Relaxed structures: Fm-3m TiN(100) on Fm-3m SrS(100)

10 cells of TiN(100) on 5 of SrS(100), with [021] along [01-3]; the film is strained by +0.7% and +0.7% in the plane and +0.0% along its normal. The learned potential PET-MAD placed the film on the substrate, for up to three pairs of terminations. DFT then relaxed up to 6 Å on each side of the interface, with the rest of the substrate held and the rest of the film rigid, and the same atoms of each slab alone.

The interface (60 N, 30 S, 30 Sr and 60 Ti atoms), relaxed in r2SCAN+rVV10:
180
Lattice="4.2603 8.5205 0 -8.5205 4.2603 0 0 0 43.2" pbc="T T F"
S -8.517 4.264 7.323
S -4.257 4.264 7.323
S 0.004 4.264 7.323
S -4.257 8.524 7.323
S 0.004 8.524 7.323
Sr -2.126 2.133 7.369
Sr -6.387 6.393 7.369
Sr -2.126 6.393 7.369
Sr 2.134 6.393 7.369
Sr -2.126 10.653 7.369
S -2.127 2.134 10.326
Sr -8.516 4.264 10.311
Sr -4.255 4.264 10.311
Sr 0.005 4.264 10.311
S -6.387 6.395 10.326
S -2.127 6.395 10.326
S 2.133 6.395 10.326
Sr -4.255 8.524 10.311
Sr 0.005 8.524 10.311
S -2.127 10.655 10.326
S 0 0 13.333
Sr -2.13 2.13 13.333
S -4.26 4.26 13.333
S 0 4.26 13.333
Sr -6.39 6.39 13.333
Sr -2.13 6.39 13.333
Sr 2.13 6.39 13.333
S -4.26 8.521 13.333
S 0 8.521 13.333
Sr -2.13 10.651 13.333
Sr 0 0 16.346
S -2.13 2.13 16.346
Sr -4.26 4.26 16.346
Sr 0 4.26 16.346
S -6.39 6.39 16.346
S -2.13 6.39 16.346
S 2.13 6.39 16.346
Sr -4.26 8.521 16.346
Sr 0 8.521 16.346
S -2.13 10.651 16.346
S -4.257 8.52 19.328
Sr -2.133 2.133 19.352
S -8.501 4.262 19.36
S -4.281 4.263 19.357
S 0 4.279 19.358
Sr -6.387 6.41 19.36
Sr -2.148 6.389 19.36
Sr 2.149 6.386 19.361
S -0.001 8.499 19.359
Sr -2.131 10.634 19.361
S -2.137 2.14 22.287
Sr -4.292 4.297 22.333
Sr 0.026 4.289 22.33
Sr -0.033 8.486 22.325
Sr -4.229 12.759 22.322
S -6.368 6.448 22.379
S -2.185 6.402 22.383
S 2.185 6.365 22.375
Sr -4.254 8.514 22.358
S -2.145 10.599 22.379
N -4.22 8.44 25.094
N 1.273 4.581 25.2
N -4.625 5.402 25.184
N -1.187 8.034 25.2
N -3.818 11.461 25.215
N -1.64 4.98 25.27
N -7.674 5.854 25.279
Ti 2.969 5.943 25.29
Ti -2.882 6.675 25.262
Ti -5.989 7.103 25.266
N 1.728 7.629 25.297
Ti -2.459 9.771 25.287
N -0.765 11.005 25.287
N -2.087 2.038 25.404
Ti -6.353 4.166 25.419
Ti 0.049 6.309 25.421
Ti -0.427 3.285 25.484
Ti -3.332 3.698 25.479
Ti 3.418 8.895 25.5
Ti 0.51 9.315 25.495
N -2.943 6.74 27.321
N -5.911 7.156 27.323
Ti -4.221 8.429 27.294
N -2.526 9.709 27.331
N -5.496 10.125 27.333
N -0.375 3.321 27.423
N -3.367 3.758 27.421
N -6.348 4.174 27.385
Ti 1.359 4.583 27.379
Ti -1.655 5.063 27.421
Ti -4.628 5.493 27.37
Ti -7.585 5.869 27.427
N 0.04 6.303 27.385
Ti 1.734 7.543 27.436
Ti -1.283 8.02 27.379
N 3.45 8.851 27.432
N 0.458 9.285 27.43
Ti -0.845 11.002 27.429
Ti -3.804 11.371 27.387
Ti -2.088 2.048 27.501
Ti -2.951 6.732 29.445
Ti -5.92 7.165 29.445
Ti -2.517 9.7 29.447
Ti -5.486 10.134 29.448
Ti -0.387 3.325 29.481
Ti -3.371 3.745 29.48
Ti -6.348 4.175 29.462
N 1.321 4.603 29.504
N -1.667 5.028 29.521
N -4.648 5.453 29.501
N -7.624 5.881 29.523
Ti 0.041 6.302 29.462
N 1.749 7.578 29.528
N -1.238 8.003 29.504
N -4.219 8.433 29.48
Ti 3.453 8.862 29.486
Ti 0.469 9.281 29.485
N -0.814 10.986 29.525
N -3.788 11.414 29.507
N -2.089 2.043 29.559
Ti -2.09 2.043 31.61
N -0.384 3.32 31.582
N -3.366 3.746 31.582
N -6.348 4.172 31.582
Ti 1.318 4.599 31.61
Ti -1.664 5.025 31.61
Ti -4.646 5.451 31.61
Ti -7.628 5.877 31.61
N 0.043 6.302 31.582
N -2.94 6.728 31.582
N -5.922 7.154 31.582
Ti 1.744 7.581 31.61
Ti -1.238 8.008 31.61
Ti -4.22 8.434 31.61
N 3.451 8.858 31.582
N 0.469 9.284 31.582
N -2.514 9.71 31.582
N -5.496 10.136 31.582
Ti -0.812 10.99 31.61
Ti -3.794 11.416 31.61
N -2.087 2.041 33.706
Ti -0.385 3.319 33.686
Ti -3.367 3.745 33.686
Ti -6.349 4.171 33.686
N 1.321 4.597 33.706
N -1.661 5.023 33.706
N -4.643 5.449 33.706
N -7.625 5.875 33.706
Ti 0.041 6.301 33.686
Ti -2.941 6.728 33.686
Ti -5.923 7.154 33.686
N 1.747 7.579 33.706
N -1.235 8.006 33.706
N -4.217 8.432 33.706
Ti 3.449 8.858 33.686
Ti 0.467 9.284 33.686
Ti -2.515 9.71 33.686
Ti -5.497 10.136 33.686
N -0.809 10.988 33.706
N -3.791 11.414 33.706
Ti -2.087 2.041 35.681
Ti 1.321 4.597 35.681
Ti -1.661 5.023 35.681
Ti -4.644 5.449 35.681
Ti -7.626 5.875 35.681
Ti 1.747 7.579 35.681
Ti -1.235 8.005 35.681
Ti -4.218 8.431 35.681
Ti -0.809 10.988 35.681
Ti -3.791 11.414 35.681
N -0.382 3.321 35.856
N -3.364 3.747 35.856
N -6.346 4.173 35.856
N 0.044 6.303 35.856
N -2.938 6.729 35.856
N -5.92 7.155 35.856
N 3.452 8.859 35.856
N 0.47 9.285 35.856
N -2.512 9.711 35.856
N -5.494 10.137 35.856

The strained slab of Fm-3m TiN(100) alone (60 N and 60 Ti atoms), relaxed in r2SCAN+rVV10:
120
Lattice="4.2603 8.5205 0 -8.5205 4.2603 0 0 0 24" pbc="T T F"
N -2.088 2.044 6.695
N 1.32 4.6 6.696
N -1.662 5.026 6.695
N -4.644 5.452 6.696
N -7.627 5.878 6.695
N 1.746 7.582 6.696
N -1.236 8.008 6.695
N -4.218 8.434 6.696
N -0.81 10.99 6.695
N -3.792 11.416 6.695
Ti -0.384 3.322 6.865
Ti -3.366 3.748 6.864
Ti -6.348 4.174 6.865
Ti 0.042 6.304 6.865
Ti -2.94 6.73 6.865
Ti -5.922 7.156 6.864
Ti 3.45 8.86 6.864
Ti 0.468 9.286 6.864
Ti -2.514 9.712 6.865
Ti -5.497 10.138 6.865
N -0.384 3.322 8.837
N -3.366 3.748 8.837
N -6.348 4.174 8.837
N 0.042 6.304 8.837
N -2.94 6.73 8.837
N -5.922 7.156 8.837
N 3.451 8.861 8.837
N 0.468 9.286 8.837
N -2.514 9.713 8.837
N -5.496 10.139 8.837
Ti -2.088 2.044 8.874
Ti 1.321 4.6 8.874
Ti -1.662 5.026 8.874
Ti -4.644 5.452 8.874
Ti -7.626 5.879 8.874
Ti 1.747 7.583 8.874
Ti -1.236 8.009 8.874
Ti -4.218 8.434 8.874
Ti -0.809 10.991 8.874
Ti -3.792 11.416 8.874
Ti -0.383 3.322 10.921
Ti -3.366 3.749 10.921
Ti -6.348 4.175 10.921
Ti 0.042 6.305 10.921
Ti -2.94 6.731 10.921
Ti -5.922 7.156 10.921
Ti 3.451 8.861 10.921
Ti 0.469 9.287 10.921
Ti -2.514 9.713 10.921
Ti -5.496 10.139 10.921
N -2.088 2.044 10.979
N 1.321 4.601 10.979
N -1.662 5.027 10.979
N -4.644 5.452 10.979
N -7.626 5.879 10.979
N 1.746 7.583 10.979
N -1.236 8.009 10.979
N -4.218 8.435 10.979
N -0.81 10.991 10.979
N -3.792 11.417 10.979
N -0.382 3.322 13.042
N -3.365 3.748 13.042
N -6.347 4.174 13.042
N 0.044 6.304 13.042
N -2.938 6.73 13.042
N -5.921 7.156 13.042
N 3.452 8.86 13.042
N 0.47 9.286 13.042
N -2.512 9.712 13.042
N -5.495 10.138 13.042
Ti -2.089 2.045 13.07
Ti 1.319 4.601 13.07
Ti -1.663 5.027 13.07
Ti -4.645 5.453 13.07
Ti -7.627 5.879 13.07
Ti 1.745 7.583 13.07
Ti -1.237 8.01 13.07
Ti -4.219 8.436 13.07
Ti -0.811 10.992 13.07
Ti -3.793 11.418 13.07
Ti -0.384 3.321 15.146
Ti -3.366 3.748 15.146
Ti -6.348 4.173 15.146
Ti 0.042 6.304 15.146
Ti -2.94 6.73 15.146
Ti -5.922 7.156 15.146
Ti 3.45 8.86 15.146
Ti 0.468 9.286 15.146
Ti -2.514 9.712 15.146
Ti -5.496 10.138 15.146
N -2.086 2.043 15.166
N 1.322 4.599 15.166
N -1.66 5.026 15.166
N -4.642 5.452 15.166
N -7.624 5.878 15.166
N 1.748 7.582 15.166
N -1.234 8.008 15.166
N -4.216 8.434 15.166
N -0.808 10.99 15.166
N -3.79 11.416 15.166
Ti -2.086 2.043 17.141
Ti 1.322 4.599 17.141
Ti -1.66 5.025 17.141
Ti -4.642 5.451 17.141
Ti -7.625 5.877 17.141
Ti 1.748 7.581 17.141
Ti -1.234 8.007 17.141
Ti -4.216 8.433 17.141
Ti -0.808 10.99 17.141
Ti -3.79 11.416 17.141
N -0.381 3.323 17.316
N -3.363 3.749 17.316
N -6.345 4.175 17.316
N 0.045 6.305 17.316
N -2.937 6.731 17.316
N -5.919 7.157 17.316
N 3.454 8.861 17.316
N 0.471 9.287 17.316
N -2.511 9.713 17.316
N -5.493 10.139 17.316
